Relaxed structures: I41/amd TbAsO4(110) on P-31m CaSb2O6(11-20)

3 cells of TbAsO4(110) on 2 of CaSb2O6(11-20), with [1-10] along [0001]; the film is strained by −0.1% and −4.0% in the plane and +2.1% along its normal. The learned potential PET-MAD placed the film on the substrate, for up to three pairs of terminations. DFT then relaxed up to 6 Å on each side of the interface, with the rest of the substrate held and the rest of the film rigid, and the same atoms of each slab alone.

The interface (24 As, 14 Ca, 180 O, 28 Sb and 24 Tb atoms), relaxed in r2SCAN+rVV10:
270
Lattice="-9.9787 0 0 -4.9894 -9.0983 0 0 0 51.84" pbc="T T F"
O -13.563 -7.45 6.81
O -8.573 -7.45 6.81
O -8.573 -1.652 6.808
O -3.583 -1.652 6.808
O -8.768 -4.55 7.041
O -3.779 -4.55 7.041
Sb -12.777 -6.087 7.796
Sb -7.787 -6.087 7.796
Sb -7.786 -3.013 7.794
Sb -2.797 -3.013 7.794
Ca -9.835 -0.002 7.77
Ca -4.846 -0.002 7.77
O -11.533 -4.551 8.256
O -6.543 -4.551 8.256
O -11.445 -7.344 8.716
O -6.456 -7.344 8.716
O -6.455 -1.757 8.716
O -1.466 -1.757 8.716
O -8.653 -6.196 9.559
O -3.663 -6.196 9.559
O -8.654 -2.902 9.556
O -3.664 -2.902 9.556
O -8.58 0 9.735
O -3.59 0 9.735
Sb -12.468 -7.576 10.414
Sb -7.479 -7.576 10.414
Ca -10.066 -4.55 10.42
Ca -5.077 -4.55 10.42
Sb -7.48 -1.524 10.414
Sb -2.491 -1.524 10.414
O -6.377 -0.001 11.086
O -1.387 -0.001 11.086
O -11.38 -6.225 11.394
O -6.391 -6.225 11.394
O -11.382 -2.876 11.393
O -6.393 -2.876 11.393
O -13.565 -7.425 12.086
O -8.575 -7.425 12.086
O -8.575 -1.674 12.086
O -3.586 -1.674 12.086
O -8.575 -4.549 12.359
O -3.586 -4.549 12.359
Sb -12.473 -6.065 13.053
Sb -7.484 -6.065 13.053
Sb -7.484 -3.033 13.053
Sb -2.495 -3.033 13.053
Ca -4.989 0 13.053
Ca 0 0 13.053
O -11.382 -4.549 13.746
O -6.393 -4.549 13.746
O -11.382 -7.425 14.019
O -6.393 -7.425 14.019
O -6.393 -1.674 14.019
O -1.403 -1.674 14.019
O -8.575 -6.223 14.713
O -3.586 -6.223 14.713
O -8.575 -2.876 14.713
O -3.586 -2.876 14.713
O -8.575 0 14.985
O -3.586 0 14.985
Sb -12.473 -7.582 15.679
Sb -7.484 -7.582 15.679
Ca -9.979 -4.549 15.679
Ca -4.989 -4.549 15.679
Sb -7.484 -1.516 15.679
Sb -2.495 -1.516 15.679
O -6.393 0 16.373
O -1.403 0 16.373
O -11.382 -6.223 16.645
O -6.393 -6.223 16.645
O -11.382 -2.876 16.645
O -6.393 -2.876 16.645
O -13.565 -7.425 17.339
O -8.575 -7.425 17.339
O -8.575 -1.674 17.339
O -3.586 -1.674 17.339
O -8.575 -4.549 17.611
O -3.586 -4.549 17.611
Sb -12.473 -6.065 18.305
Sb -7.484 -6.065 18.305
Sb -7.484 -3.033 18.305
Sb -2.495 -3.033 18.305
Ca -4.989 0 18.305
Ca 0 0 18.305
O -11.382 -4.549 18.999
O -6.393 -4.549 18.999
O -11.4 -7.416 19.287
O -6.404 -7.414 19.297
O -6.397 -1.692 19.314
O -1.436 -1.664 19.269
O -8.576 -2.915 19.911
O -3.638 -2.88 19.946
O -8.58 -6.189 19.966
O -3.58 -6.163 19.994
O -13.612 -9.065 20.275
O -8.642 -9.093 20.258
Sb -7.528 -7.559 20.931
Sb -7.538 -1.554 20.94
Sb -2.551 -1.529 20.912
Sb -12.489 -7.538 20.955
Ca -10.019 -4.48 20.96
Ca -4.989 -4.504 21.072
O -6.469 -9.091 21.57
O -6.488 -0.005 21.607
O -11.486 -2.9 21.857
O -11.32 -6.299 22.001
O -6.436 -6.214 22.017
O -6.434 -2.691 22.191
O -8.846 -1.932 22.296
O -8.633 -7.379 22.534
O -13.594 -7.355 22.609
O -3.618 -1.682 22.595
O -8.739 -4.418 22.942
O -3.168 -4.628 23.053
Ca -9.848 -0.136 23.132
Ca -10.008 -9.088 23.288
Sb -7.687 -5.914 23.545
Sb -12.385 -6.272 23.748
Sb -2.444 -2.852 23.664
Sb -7.728 -2.801 23.807
O -6.556 -4.459 24.292
O -1.028 -1.811 24.316
O -11.403 -7.686 24.5
O -8.217 -1.105 24.593
O -5.613 -8.299 25.052
O -8.263 -6.609 25.14
O -10.982 -5.182 25.079
O -3.855 -6.149 25.242
O -5.944 -2.258 25.215
O -3.328 -3.141 25.257
O -4.151 -0.195 25.396
O -8.878 -3.342 25.501
As -4.859 -7.273 26.125
As -10.081 -4.287 26.224
Tb -5.025 -4.178 26.171
Tb -9.892 -1.243 26.207
Tb -10.033 -7.314 26.297
As -5.125 -1.225 26.293
O -5.859 -6.217 26.95
O -10.97 -3.139 27.044
O -14.026 -8.329 27.13
O -6.098 -0.131 27.115
O -9.383 -5.339 27.312
O -4.433 -2.244 27.426
O -11.687 -6.816 27.813
O -6.706 -3.837 27.766
O -1.643 -0.754 27.764
O -8.476 -7.748 27.92
O -3.504 -4.69 27.87
O -8.485 -1.678 27.939
Tb -7.523 -5.783 28.733
Tb -2.56 -2.719 28.734
Tb -12.519 -8.798 28.812
As -7.485 -8.807 28.759
As -12.543 -5.746 28.775
As -7.517 -2.759 28.777
O -6.521 -7.722 29.607
O -13.417 -6.813 29.728
O -11.591 -4.682 29.658
O -8.393 -3.832 29.722
O -6.573 -1.704 29.676
O -3.359 -0.754 29.746
O -10.911 -8.352 30.387
O -9.091 -6.227 30.399
O -5.926 -5.31 30.374
O -4.098 -3.187 30.412
O -10.9 -2.28 30.367
O -9.091 -0.149 30.42
As -10.011 -7.287 31.32
Tb -5.023 -7.287 31.31
Tb -10.012 -4.254 31.31
As -5.022 -4.254 31.32
As -10.011 -1.222 31.32
Tb -5.023 -1.221 31.31
O -9.073 -8.334 32.243
O -10.945 -6.238 32.245
O -4.084 -5.301 32.243
O -5.956 -3.206 32.245
O -9.073 -2.268 32.243
O -0.966 -0.173 32.245
O -13.439 -7.755 32.936
O -6.58 -6.819 32.939
O -8.45 -4.722 32.936
O -11.569 -3.786 32.939
O -3.461 -1.689 32.936
O -6.58 -0.753 32.939
As -12.507 -8.804 33.862
Tb -7.516 -8.803 33.871
Tb -12.506 -5.77 33.871
As -7.517 -5.771 33.862
Tb -7.516 -2.737 33.871
As -2.528 -2.738 33.862
O -11.594 -7.756 34.803
O -8.432 -6.817 34.803
O -6.604 -4.723 34.803
O -3.443 -3.784 34.803
O -1.615 -1.69 34.803
O -8.432 -0.752 34.803
O -5.936 -8.335 35.483
O -4.111 -6.24 35.48
O -10.926 -5.302 35.483
O -9.1 -3.208 35.48
O -5.936 -2.269 35.483
O -4.111 -0.175 35.48
Tb -10.012 -7.287 36.413
As -5.022 -7.287 36.423
As -10.011 -4.254 36.423
Tb -5.023 -4.254 36.413
Tb -10.012 -1.221 36.413
As -5.022 -1.222 36.423
O -14.063 -8.334 37.346
O -5.956 -6.238 37.348
O -9.073 -5.301 37.346
O -10.945 -3.206 37.348
O -4.084 -2.268 37.346
O -5.956 -0.173 37.348
O -8.45 -7.755 38.039
O -11.569 -6.819 38.043
O -3.461 -4.722 38.039
O -6.58 -3.786 38.043
O -8.45 -1.689 38.039
O -1.59 -0.753 38.043
Tb -12.506 -8.803 38.974
As -7.517 -8.804 38.965
As -12.507 -5.771 38.965
Tb -7.516 -5.77 38.974
As -7.517 -2.738 38.965
Tb -2.527 -2.737 38.974
O -6.619 -7.734 39.9
O -13.408 -6.84 39.898
O -11.608 -4.702 39.9
O -8.418 -3.807 39.898
O -6.619 -1.669 39.9
O -3.429 -0.774 39.898
O -10.918 -8.363 40.573
O -9.11 -6.211 40.57
O -5.929 -5.33 40.573
O -4.121 -3.178 40.57
O -10.918 -2.298 40.573
O -9.11 -0.145 40.57
As -10.013 -7.285 41.477
Tb -5.022 -7.286 41.532
Tb -10.012 -4.253 41.532
As -5.024 -4.253 41.477
As -10.013 -1.22 41.477
Tb -5.022 -1.22 41.532
O -9.065 -8.336 42.382
O -10.955 -6.234 42.386
O -4.076 -5.303 42.382
O -5.966 -3.201 42.386
O -9.065 -2.27 42.382
O -0.977 -0.169 42.386
O -13.512 -7.808 43.211
O -6.511 -6.766 43.214
O -8.522 -4.776 43.211
O -11.5 -3.733 43.214
O -3.533 -1.743 43.211
O -6.511 -0.7 43.214
Tb -7.52 -8.803 43.917
Tb -12.509 -5.77 43.917
Tb -7.52 -2.737 43.917
As -12.506 -8.802 44.194
As -7.517 -5.769 44.194
As -2.527 -2.736 44.194
O -11.747 -7.571 45.043
O -8.276 -6.999 45.044
O -6.758 -4.538 45.043
O -3.287 -3.966 45.044
O -1.768 -1.505 45.043
O -8.276 -0.933 45.044

The strained slab of I41/amd TbAsO4(110) alone (24 As, 96 O and 24 Tb atoms), relaxed in r2SCAN+rVV10:
144
Lattice="-9.9787 0 0 -4.9894 -9.0983 0 0 0 33.6" pbc="T T F"
O -5.784 -8.5 6.882
O -4.24 -6.067 6.882
O -10.773 -5.467 6.882
O -9.229 -3.034 6.882
O -5.784 -2.435 6.882
O -4.24 -0.001 6.882
As -5.012 -7.284 7.737
As -10.001 -4.251 7.737
As -5.012 -1.218 7.737
Tb -10.002 -7.284 7.985
Tb -5.012 -4.251 7.985
Tb -10.002 -1.218 7.985
O -13.983 -8.279 8.714
O -6.02 -6.289 8.715
O -8.994 -5.246 8.714
O -11.009 -3.256 8.715
O -4.005 -2.213 8.714
O -6.02 -0.224 8.715
O -8.451 -7.747 9.543
O -11.551 -6.82 9.544
O -3.462 -4.715 9.543
O -6.562 -3.788 9.544
O -8.451 -1.682 9.543
O -1.572 -0.755 9.544
Tb -12.497 -8.8 10.404
As -7.507 -8.8 10.448
As -12.497 -5.768 10.448
Tb -7.507 -5.768 10.404
As -7.507 -2.735 10.448
Tb -2.518 -2.735 10.404
O -6.599 -7.73 11.356
O -13.407 -6.838 11.355
O -11.588 -4.698 11.356
O -8.418 -3.805 11.355
O -6.599 -1.665 11.356
O -3.428 -0.772 11.355
O -10.909 -8.349 12.049
O -9.098 -6.22 12.046
O -5.919 -5.316 12.049
O -4.108 -3.188 12.046
O -10.909 -2.283 12.049
O -9.098 -0.155 12.046
As -10.002 -7.285 12.978
Tb -5.013 -7.285 12.968
Tb -10.002 -4.252 12.968
As -5.012 -4.252 12.978
As -10.002 -1.219 12.978
Tb -5.013 -1.219 12.968
O -9.064 -8.331 13.901
O -10.935 -6.236 13.903
O -4.074 -5.298 13.901
O -5.946 -3.203 13.903
O -9.063 -2.266 13.901
O -0.956 -0.17 13.903
O -13.429 -7.752 14.594
O -6.57 -6.816 14.597
O -8.44 -4.72 14.594
O -11.559 -3.783 14.597
O -3.451 -1.687 14.594
O -6.57 -0.751 14.597
As -12.497 -8.801 15.519
Tb -7.506 -8.8 15.528
Tb -12.496 -5.768 15.528
As -7.507 -5.768 15.519
Tb -7.506 -2.735 15.528
As -2.518 -2.736 15.519
O -11.584 -7.753 16.461
O -8.422 -6.815 16.461
O -6.594 -4.72 16.461
O -3.433 -3.782 16.461
O -1.605 -1.688 16.461
O -8.422 -0.749 16.461
O -5.926 -8.332 17.141
O -4.101 -6.238 17.138
O -10.916 -5.3 17.141
O -9.09 -3.205 17.138
O -5.926 -2.267 17.141
O -4.101 -0.172 17.138
Tb -10.002 -7.285 18.071
As -5.012 -7.285 18.081
As -10.002 -4.252 18.081
Tb -5.013 -4.252 18.071
Tb -10.002 -1.219 18.071
As -5.012 -1.219 18.081
O -14.053 -8.331 19.004
O -5.946 -6.236 19.006
O -9.063 -5.298 19.004
O -10.935 -3.203 19.006
O -4.074 -2.266 19.004
O -5.946 -0.17 19.006
O -8.44 -7.752 19.697
O -11.559 -6.816 19.7
O -3.451 -4.72 19.697
O -6.57 -3.783 19.7
O -8.44 -1.687 19.697
O -1.58 -0.751 19.7
Tb -12.496 -8.8 20.632
As -7.507 -8.801 20.623
As -12.497 -5.768 20.623
Tb -7.507 -5.768 20.632
As -7.507 -2.736 20.623
Tb -2.517 -2.735 20.632
O -6.609 -7.732 21.558
O -13.398 -6.837 21.556
O -11.598 -4.699 21.558
O -8.408 -3.804 21.556
O -6.609 -1.666 21.558
O -3.419 -0.772 21.556
O -10.908 -8.361 22.231
O -9.1 -6.208 22.228
O -5.919 -5.328 22.231
O -4.111 -3.175 22.228
O -10.908 -2.295 22.231
O -9.1 -0.143 22.228
As -10.003 -7.283 23.135
As -5.014 -4.25 23.135
As -10.003 -1.217 23.135
Tb -5.012 -7.283 23.19
Tb -10.002 -4.25 23.19
Tb -5.012 -1.218 23.19
O -9.055 -8.333 24.04
O -10.945 -6.232 24.043
O -4.066 -5.301 24.04
O -5.956 -3.199 24.043
O -9.055 -2.268 24.04
O -0.967 -0.166 24.043
O -13.502 -7.806 24.868
O -6.5 -6.763 24.872
O -8.512 -4.773 24.868
O -11.49 -3.73 24.872
O -3.523 -1.74 24.868
O -6.5 -0.698 24.872
Tb -7.51 -8.8 25.575
Tb -12.499 -5.767 25.575
Tb -7.51 -2.735 25.575
As -12.496 -8.8 25.852
As -7.507 -5.767 25.852
As -2.517 -2.734 25.852
O -11.737 -7.568 26.701
O -8.266 -6.997 26.702
O -6.748 -4.535 26.701
O -3.277 -3.964 26.702
O -1.758 -1.503 26.701
O -8.266 -0.931 26.702
